Relaxed surfaces of Mo19S32 (R3m)

Miller indices refer to the conventional cell with roughly a = 13.3 Å, c = 18.5 Å. A slab's termination, or an adsorbate's site, needn't be the most stable one. Unless it was free, the lattice is the bulk crystal's, which may come from another functional.

A (0001) slab (38 Mo and 64 S atoms), relaxed in r2SCAN+rVV10 with the first 32 atoms held:
102
Lattice="13.3567 0 0 -6.6784 11.5673 0 0 0 24.1259" pbc="T T F"
S 4.876 2.815 10.372
S 8.48 2.815 10.372
S 6.678 5.937 10.372
S -1.562 2.981 10.479
S 1.562 2.981 10.479
S -4.878 8.724 10.479
S 4.878 8.724 10.479
S -3.316 11.429 10.479
S 3.316 11.429 10.479
S -3.183 5.874 10.619
S 0 5.924 10.568
S 3.183 5.874 10.619
S -1.548 8.605 10.568
S 1.548 8.605 10.568
S 0 11.387 10.619
S 0 0 10.666
S 3.491 2.015 13.46
S 9.866 2.015 13.46
S 6.678 2.066 13.506
S 5.128 4.751 13.506
S 8.229 4.751 13.506
S 6.678 7.536 13.46
S 0 7.712 13.503
S -1.787 4.879 13.641
S 1.787 4.879 13.641
S -3.347 7.58 13.641
S 3.347 7.58 13.641
S -1.56 10.675 13.641
S 1.56 10.675 13.641
S 0 2.097 13.705
S -4.862 10.519 13.705
S 4.862 10.519 13.705
S 0 0 7.303
S -3.178 5.877 7.29
S 0 5.924 7.347
S 3.178 5.877 7.29
S -1.548 8.605 7.347
S 1.548 8.605 7.347
S 0 11.381 7.29
S 4.852 2.801 7.535
S 8.504 2.801 7.535
S -1.556 2.973 7.465
S 1.556 2.973 7.465
S 6.678 5.964 7.535
S -4.882 8.733 7.465
S 4.882 8.733 7.465
S -3.326 11.428 7.465
S 3.326 11.428 7.465
Mo 6.678 3.856 8.947
Mo 5.265 0.641 8.958
Mo 8.092 0.641 8.958
Mo 0 1.687 8.981
Mo 3.004 1.735 8.972
Mo 10.352 1.735 8.972
Mo 3.188 4.239 8.958
Mo 10.169 4.239 8.958
Mo 0 4.261 8.964
Mo 4.601 6.687 8.958
Mo 8.755 6.687 8.958
Mo -1.586 6.796 8.958
Mo 1.586 6.796 8.958
Mo 6.678 8.098 8.972
Mo -2.988 9.437 8.964
Mo 2.988 9.437 8.964
Mo 0 9.543 8.958
Mo -5.217 10.724 8.981
Mo 5.217 10.724 8.981
Mo 0 0 15.12
Mo 3.489 0.384 15.131
Mo 6.678 0.409 15.13
Mo 9.868 0.384 15.131
Mo 2.077 2.829 15.131
Mo 11.28 2.829 15.131
Mo 5.092 2.94 15.119
Mo 8.264 2.94 15.119
Mo 0 4.241 15.147
Mo 3.693 5.579 15.13
Mo 9.663 5.579 15.13
Mo 6.678 5.687 15.119
Mo 5.267 8.354 15.131
Mo 8.09 8.354 15.131
Mo -3.006 9.447 15.147
Mo 3.006 9.447 15.147
Mo -1.465 6.866 15.162
Mo 1.465 6.866 15.162
Mo 0 9.403 15.162
S 0 2.097 16.549
S -4.862 10.519 16.549
S 4.862 10.519 16.549
S -1.81 4.864 16.648
S 1.81 4.864 16.648
S -3.371 7.568 16.648
S 3.371 7.568 16.648
S -1.561 10.703 16.648
S 1.561 10.703 16.648
S 6.678 2.078 16.734
S 5.138 4.745 16.734
S 8.218 4.745 16.734
S 3.504 2.023 16.793
S 9.853 2.023 16.793
S 6.678 7.521 16.793
S 0 7.712 16.842
